Relaxed structures: Pm-3m TiRu(100) on Cmce Ba2PdF6(100)

4 cells of TiRu(100) on 1 of Ba2PdF6(100), with [001] along [001]; the film is strained by +0.2% and +0.2% in the plane and +0.1% along its normal. The learned potential PET-MAD placed the film on the substrate, for up to three pairs of terminations. DFT then relaxed up to 6 Å on each side of the interface, with the rest of the substrate held and the rest of the film rigid, and the same atoms of each slab alone.

The interface (12 Ba, 36 F, 6 Pd, 16 Ru and 16 Ti atoms), relaxed in r2SCAN+rVV10:
86
Lattice="6.1398 0 0 0 6.141 0 0 0 51.2" pbc="T T F"
F 1.495 1.486 6.806
F 4.655 4.646 6.811
Ba 0.005 3.067 8.029
Ba 3.072 6.137 8.028
F 5.14 1 9.375
F 2.086 2.078 9.432
F 4.071 4.059 9.439
F 1.003 5.144 9.37
Pd 0.001 0 10.784
Pd 3.074 3.067 10.813
F 5.154 0.982 12.198
F 2.084 2.089 12.198
F 4.056 4.052 12.198
F 0.986 5.159 12.198
Ba 3.07 0 13.528
Ba 0 3.071 13.528
F 1.535 1.502 15.057
F 4.605 1.568 15.057
F 1.535 4.573 15.057
F 4.605 4.639 15.057
Ba 0 0 16.587
Ba 3.07 3.071 16.587
F 4.056 0.982 17.916
F 0.986 2.089 17.916
F 5.154 4.052 17.916
F 2.084 5.159 17.916
Pd 3.07 0 19.32
Pd 0 3.071 19.32
F 4.056 0.982 20.723
F 0.986 2.089 20.723
F 5.154 4.052 20.723
F 2.084 5.159 20.723
Ba 0 0 22.053
Ba 3.07 3.071 22.053
F 1.535 1.502 23.582
F 4.605 1.568 23.582
F 1.535 4.573 23.582
F 4.605 4.639 23.582
Ba 3.07 0 25.112
Ba 0 3.071 25.112
F 3.983 3.983 26.394
F 5.114 1.013 26.481
F 1.99 1.993 26.541
F 1.012 5.119 26.479
Pd 3.038 3.038 27.873
Pd 6.101 6.103 27.909
F 4.075 4.074 29.279
F 5.05 0.932 29.436
F 0.932 5.05 29.433
F 2.121 2.121 29.455
Ba 6.065 2.983 30.424
Ba 2.983 6.065 30.421
F 1.056 1.054 32.015
F 4.824 4.826 32.021
Ti 1.375 1.373 33.889
Ti 4.488 4.487 33.89
Ti 4.44 1.416 34.052
Ti 1.417 4.438 34.053
Ru 2.931 2.928 35.387
Ru 6.002 2.931 35.37
Ru 2.933 6 35.37
Ru 6.002 6 35.398
Ti 1.394 1.392 37.001
Ti 4.468 1.39 36.991
Ti 1.393 4.466 36.991
Ti 4.465 4.463 37.001
Ru 2.93 2.928 38.464
Ru 6 2.928 38.462
Ru 2.93 5.998 38.462
Ru 6 5.998 38.469
Ti 1.395 1.392 40.038
Ti 4.465 1.392 40.038
Ti 1.395 4.463 40.038
Ti 4.465 4.463 40.038
Ru 2.932 2.928 41.497
Ru 6.001 2.928 41.497
Ru 2.932 5.998 41.497
Ru 6.001 5.998 41.497
Ti 1.395 1.391 43.146
Ti 4.465 1.391 43.146
Ti 1.395 4.461 43.146
Ti 4.465 4.461 43.146
Ru 2.932 2.928 44.373
Ru 6.002 2.928 44.373
Ru 2.932 5.998 44.373
Ru 6.002 5.998 44.373

The strained slab of Pm-3m TiRu(100) alone (16 Ru and 16 Ti atoms), relaxed in r2SCAN+rVV10:
32
Lattice="6.1398 0 0 0 6.141 0 0 0 24" pbc="T T F"
Ti 1.378 1.377 6.825
Ti 4.448 1.377 6.825
Ti 1.378 4.448 6.825
Ti 4.448 4.448 6.825
Ru 2.913 2.913 8.203
Ru 5.983 2.913 8.203
Ru 2.913 5.984 8.203
Ru 5.983 5.984 8.203
Ti 1.377 1.377 9.819
Ti 4.447 1.377 9.819
Ti 1.377 4.448 9.819
Ti 4.447 4.448 9.819
Ru 2.912 2.913 11.291
Ru 5.982 2.913 11.291
Ru 2.912 5.983 11.291
Ru 5.982 5.983 11.291
Ti 1.377 1.378 12.863
Ti 4.447 1.378 12.863
Ti 1.377 4.448 12.863
Ti 4.447 4.448 12.863
Ru 2.913 2.913 14.322
Ru 5.983 2.913 14.322
Ru 2.913 5.984 14.322
Ru 5.983 5.984 14.322
Ti 1.377 1.376 15.971
Ti 4.447 1.376 15.971
Ti 1.377 4.447 15.971
Ti 4.447 4.447 15.971
Ru 2.914 2.913 17.198
Ru 5.984 2.913 17.198
Ru 2.914 5.984 17.198
Ru 5.984 5.984 17.198

The interface (12 Ba, 36 F, 6 Pd, 16 Ru and 16 Ti atoms), relaxed in r2SCAN+rVV10:
86
Lattice="6.1398 0 0 0 6.141 0 0 0 51.2" pbc="T T F"
F 1.495 1.486 6.884
F 4.655 4.646 6.889
Ba 0.005 3.067 8.107
Ba 3.072 6.137 8.106
F 1.003 5.144 9.448
F 5.14 1 9.453
F 2.086 2.078 9.51
F 4.071 4.059 9.517
Pd 0.001 0 10.862
Pd 3.074 3.067 10.891
F 5.154 0.982 12.276
F 2.084 2.089 12.276
F 4.056 4.052 12.276
F 0.986 5.159 12.276
Ba 3.07 0 13.606
Ba 0 3.071 13.606
F 1.535 1.502 15.135
F 4.605 1.568 15.135
F 1.535 4.573 15.135
F 4.605 4.639 15.135
Ba 0 0 16.665
Ba 3.07 3.071 16.665
F 4.056 0.982 17.994
F 0.986 2.089 17.994
F 5.154 4.052 17.994
F 2.084 5.159 17.994
Pd 3.07 0 19.398
Pd 0 3.071 19.398
F 4.056 0.982 20.802
F 0.986 2.089 20.802
F 5.154 4.052 20.802
F 2.084 5.159 20.802
Ba 0 0 22.131
Ba 3.07 3.071 22.131
F 1.535 1.502 23.66
F 4.605 1.568 23.66
F 1.535 4.573 23.66
F 4.605 4.639 23.66
Ba 3.07 0 25.19
Ba 0 3.071 25.19
F 2.104 2.107 26.485
F 4.077 4.076 26.532
F 5.131 1.01 26.555
F 0.997 5.148 26.555
Pd 3.064 3.083 27.903
Pd 6.136 0.012 27.981
F 2.068 2.104 29.311
F 5.109 1.046 29.431
F 4.005 4.041 29.364
F 1.027 5.13 29.434
Ba 3.064 0.028 30.562
Ba 6.129 3.095 30.562
F 1.26 1.296 31.833
F 4.883 4.92 31.833
Ru 1.474 1.543 33.909
Ru 4.585 1.578 33.943
Ru 1.502 4.662 33.942
Ru 4.622 4.692 33.908
Ti 3.044 0.048 35.214
Ti 6.113 0.05 35.241
Ti 3.043 3.12 35.183
Ti 6.114 3.119 35.214
Ru 1.513 1.59 36.84
Ru 4.576 1.586 36.84
Ru 4.573 4.65 36.84
Ru 1.51 4.653 36.84
Ti 3.042 0.049 38.295
Ti 6.112 0.049 38.299
Ti 3.042 3.12 38.289
Ti 6.112 3.12 38.295
Ru 1.508 1.584 39.859
Ru 4.577 1.584 39.859
Ru 1.508 4.655 39.859
Ru 4.577 4.655 39.859
Ti 3.042 0.05 41.366
Ti 6.112 0.05 41.366
Ti 3.042 3.121 41.366
Ti 6.112 3.121 41.366
Ru 1.508 1.581 42.955
Ru 4.577 1.581 42.955
Ru 1.508 4.652 42.955
Ru 4.577 4.652 42.955
Ti 3.044 0.053 44.36
Ti 6.114 0.053 44.36
Ti 3.044 3.123 44.36
Ti 6.114 3.123 44.36

The strained slab of Pm-3m TiRu(100) alone (16 Ru and 16 Ti atoms), relaxed in r2SCAN+rVV10:
32
Lattice="6.1398 0 0 0 6.141 0 0 0 24" pbc="T T F"
Ru 1.498 1.589 6.785
Ru 4.568 1.589 6.785
Ru 1.498 4.66 6.785
Ru 4.568 4.66 6.785
Ti 3.033 0.054 8.06
Ti 6.103 0.054 8.06
Ti 3.033 3.124 8.06
Ti 6.103 3.124 8.06
Ru 1.498 1.589 9.681
Ru 4.568 1.589 9.681
Ru 1.498 4.66 9.681
Ru 4.568 4.66 9.681
Ti 3.033 0.054 11.142
Ti 6.103 0.054 11.142
Ti 3.033 3.125 11.142
Ti 6.103 3.125 11.142
Ru 1.498 1.589 12.7
Ru 4.568 1.589 12.7
Ru 1.498 4.66 12.7
Ru 4.568 4.66 12.7
Ti 3.033 0.055 14.207
Ti 6.103 0.055 14.207
Ti 3.033 3.126 14.207
Ti 6.103 3.126 14.207
Ru 1.498 1.586 15.795
Ru 4.568 1.586 15.795
Ru 1.498 4.657 15.795
Ru 4.568 4.657 15.795
Ti 3.035 0.058 17.2
Ti 6.105 0.058 17.2
Ti 3.035 3.128 17.2
Ti 6.105 3.128 17.2
